Crystal record: Li2Au2TiS4 (I-42m)

Li2Au2TiS4 was derived from Li2Ag2TiS4 (I-42m; itself a constructed crystal) by replacing Ag by Au.

We optimised the atoms and lattice with plane-wave r2SCAN in our DFT code, keeping the symmetry. We then ran the hybrid HSE06 (VASP) on the result. For comparison we relaxed it with PBEsol (our DFT code).

Computing times, on virtual CPUs of a shared AMD EPYC server
Method | k-points | One run
r2SCAN (our DFT code) | 6×6×6 | 60 s on 1 CPU
PBEsol (our DFT code) | 6×6×6 | 40 s on 1 CPU
r2SCAN+D3(BJ) (our DFT code) | 6×6×6 | 42 s on 1 CPU
HSE06 (VASP) | 4×4×4 | not given
DD-r2SCANH (VASP) | 4×4×4 | not given
PBEsol+DMFT (w2dynamics) | 6×6×6 | not given
One run is the wall time to compute the 9-atom cell from scratch, at fixed geometry with those k-points, plus any analysis of its bands, orbitals and charges, which differs between methods. One run of DD-r2SCANH (VASP) leaves out the run for its permittivity. DMFT's k-points and times are for primitive cells, which can have fewer atoms, and one run covers its bands and all the iterations of its loop.

A machine-learned potential finds that this structure, once disturbed, distorts and gains at least 14 meV per atom. The formation energy's elemental references include the S8 molecule.

The crystal is tetragonal (I-42m). Its primitive cell in extended XYZ format, in Å:
9
Lattice="-2.9263 2.9263 5.4058 2.9263 -2.9263 5.4058 2.9263 2.9263 -5.4058" pbc="T T T"
Li 0 0 3.142
Li 0 0 7.67
S -1.645 1.645 6.817
S 1.645 1.645 3.995
S 1.645 -1.645 6.817
S 1.281 1.281 -1.411
Ti 0 0 0
Au 2.926 0 0
Au 0 2.926 0

At 0 K, r2SCAN finds a vibration that is very soft or unstable, though PBEsol finds no imaginary vibration at the zone centre.

Property | Method and value
Band gap (eV) | r2SCAN gives 1.22, HSE06 gives 1.82, PBEsol gives 0.96
Formation energy (eV/atom) | r2SCAN gives −0.987, PBEsol gives −0.882
Volume per atom (Å³) | r2SCAN gives 20.57, PBEsol gives 19.91
Mean static permittivity | PBEsol gives 9.9
Bulk modulus (GPa) | PBEsol gives 38

In r2SCAN the gap is indirect; the valence edge is mainly S p and Au d. The machine-learned potential PET-OMAD-S+D3(BJ) disagrees on the volume per atom, giving 18.14 Å³. Dynamical mean-field theory (PBEsol+DMFT in w2dynamics; U = 3.7 eV and J = 0.57 eV on Ti d; a static U of 3 eV on S p) describes the paramagnet at 600 K. Such results depend on U and J, and a gap is typically 0.6 eV off. The paramagnet is an insulator, whose states are 2% Ti d just below the gap and 67% just above. It has a gap of about 1.1 eV and no large unscreened d moment.